Relaxed crystal structures

K5NbO5 (C2/c), relaxed in r2SCAN:
{"group": "C2/c", "cell": {"a": 6.874, "b": 11.472, "c": 10.857, "beta": 108.11}, "sites": [["Nb", "4e", 0, 0.1518, 0.25], ["K", "4e", 0, 0.5645, 0.25], ["K", "8f", 0.1269, 0.0954, 0.595], ["K", "8f", 0.6069, 0.1385, 0.5435], ["O", "4e", 0, 0.3193, 0.25], ["O", "8f", 0.1542, 0.1491, 0.12], ["O", "8f", 0.2178, 0.0666, 0.3713]]}

Ba4Nb2O9 (P321), relaxed in MS2:
{"group": "P321", "cell": {"a": 10.26, "c": 8.461}, "sites": [["Ba", "6g", 0.0201, 0.6745, 0.2572], ["Ba", "3f", 0.3165, 0, 0.5], ["Ba", "3e", 0.3407, 0, 0], ["Nb", "2d", "1/3", "2/3", 0.0737], ["Nb", "2d", "1/3", "2/3", 0.4332], ["Nb", "2c", 0, 0, 0.3221], ["O", "6g", 0.8237, 0.5072, 0.0236], ["O", "6g", 0.1736, 0.0121, 0.227], ["O", "6g", 0.1767, 0.5217, 0.252], ["O", "6g", 0.6786, 0.1748, 0.4711], ["O", "3f", 0.8532, 0, 0.5]]}

Ba4Nb2O9 (P2/c), relaxed in MS2:
{"group": "P2/c", "cell": {"a": 7.312, "b": 10.148, "c": 7.331, "beta": 109.32}, "sites": [["Ba", "2e", 0, 0.9312, 0.25], ["Ba", "2f", 0.5, 0.0919, 0.25], ["Ba", "4g", 0.7672, 0.414, 0.4884], ["Nb", "4g", 0.1795, 0.2485, 0.4283], ["O", "2e", 0, 0.3956, 0.25], ["O", "4g", 0.8944, 0.1724, 0.3705], ["O", "4g", 0.2868, 0.0777, 0.5039], ["O", "4g", 0.1633, 0.3256, 0.6541], ["O", "4g", 0.3946, 0.3373, 0.3968]]}

Ba7Nb2O12 (R32), relaxed in r2SCAN:
{"group": "R32", "cell": {"a": 10.229, "c": 12.591}, "sites": [["Ba", "3a", 0, 0, 0], ["Ba", "9d", 0.358, 0, 0], ["Ba", "9e", 0.6564, 0, 0.5], ["Nb", "6c", 0, 0, 0.2628], ["O", "18f", 0.1717, 0.0212, 0.8418], ["O", "18f", 0.8249, 0.9783, 0.6605]]}

Sr7Nb2O12 (R32), relaxed in r2SCAN:
{"group": "R32", "cell": {"a": 9.798, "c": 11.764}, "sites": [["Sr", "3a", 0, 0, 0], ["Sr", "9d", 0.3549, 0, 0], ["Sr", "9e", 0.6542, 0, 0.5], ["Nb", "6c", 0, 0, 0.2659], ["O", "18f", 0.1802, 0.0273, 0.8475], ["O", "18f", 0.8149, 0.972, 0.6557]]}

Ca7Nb2O12 (R32), relaxed in MS2:
{"group": "R32", "cell": {"a": 9.428, "c": 11.023}, "sites": [["Ca", "3a", 0, 0, 0], ["Ca", "9d", 0.3465, 0, 0], ["Ca", "9e", 0.6544, 0, 0.5], ["Nb", "6c", 0, 0, 0.2699], ["O", "18f", 0.1863, 0.0332, 0.8518], ["O", "18f", 0.8036, 0.9632, 0.6515]]}

Sr7Nb2O12 (P2/c), relaxed in MS2:
{"group": "P2/c", "cell": {"a": 9.662, "b": 9.776, "c": 6.878, "beta": 91.04}, "sites": [["Sr", "2e", 0, 0.2523, 0.25], ["Sr", "2e", 0, 0.6097, 0.25], ["Sr", "2f", 0.5, 0.0945, 0.25], ["Sr", "4g", 0.1783, 0.0678, 0.8933], ["Sr", "4g", 0.3274, 0.4191, 0.0959], ["Nb", "4g", 0.7315, 0.252, 0.9817], ["O", "4g", 0.8582, 0.4182, 0.069], ["O", "4g", 0.9246, 0.1474, 0.9436], ["O", "4g", 0.7573, 0.1837, 0.2758], ["O", "4g", 0.6391, 0.0802, 0.933], ["O", "4g", 0.576, 0.3576, 0.0623], ["O", "4g", 0.7474, 0.3107, 0.7173]]}

Sr7Nb2O12 (R-3), relaxed in MS2:
{"group": "R-3", "cell": {"a": 9.752, "c": 23.758}, "sites": [["Nb", "3a", 0, 0, 0], ["Nb", "3b", 0, 0, 0.5], ["Nb", "6c", 0, 0, 0.2617], ["Sr", "6c", 0, 0, 0.1299], ["Sr", "18f", 0.6359, 0.0001, 0.1242], ["Sr", "18f", 0.3389, 0.0053, 0.3765], ["O", "18f", 0.8261, 0.9855, 0.0493], ["O", "18f", 0.8443, 0.0248, 0.2035], ["O", "18f", 0.1528, 0.9644, 0.2989], ["O", "18f", 0.1882, 0.0362, 0.4537]]}

Ca7Nb2O12 (P2/c), relaxed in r2SCAN:
{"group": "P2/c", "cell": {"a": 9.155, "b": 9.421, "c": 6.572, "beta": 92.47}, "sites": [["Ca", "2e", 0, 0.2519, 0.25], ["Ca", "2e", 0, 0.6021, 0.25], ["Ca", "2f", 0.5, 0.0883, 0.25], ["Ca", "4g", 0.1721, 0.0705, 0.9034], ["Ca", "4g", 0.3282, 0.4154, 0.0931], ["Nb", "4g", 0.7295, 0.2516, 0.9785], ["O", "4g", 0.8672, 0.4205, 0.0671], ["O", "4g", 0.929, 0.1403, 0.9491], ["O", "4g", 0.7593, 0.1875, 0.2861], ["O", "4g", 0.632, 0.0732, 0.9395], ["O", "4g", 0.5721, 0.3675, 0.0601], ["O", "4g", 0.7511, 0.3067, 0.7024]]}

Ba7Nb2O12 (P2/c), relaxed in r2SCAN:
{"group": "P2/c", "cell": {"a": 10.249, "b": 10.236, "c": 7.243, "beta": 89.97}, "sites": [["Ba", "2e", 0, 0.253, 0.25], ["Ba", "2e", 0, 0.6116, 0.25], ["Ba", "2f", 0.5, 0.0925, 0.25], ["Ba", "4g", 0.1809, 0.0674, 0.89], ["Ba", "4g", 0.3302, 0.4176, 0.0906], ["Nb", "4g", 0.7329, 0.253, 0.9849], ["O", "4g", 0.8492, 0.4124, 0.0677], ["O", "4g", 0.9175, 0.1538, 0.9413], ["O", "4g", 0.7552, 0.1833, 0.2626], ["O", "4g", 0.6467, 0.0879, 0.9304], ["O", "4g", 0.5814, 0.3488, 0.0629], ["O", "4g", 0.746, 0.3122, 0.7327]]}
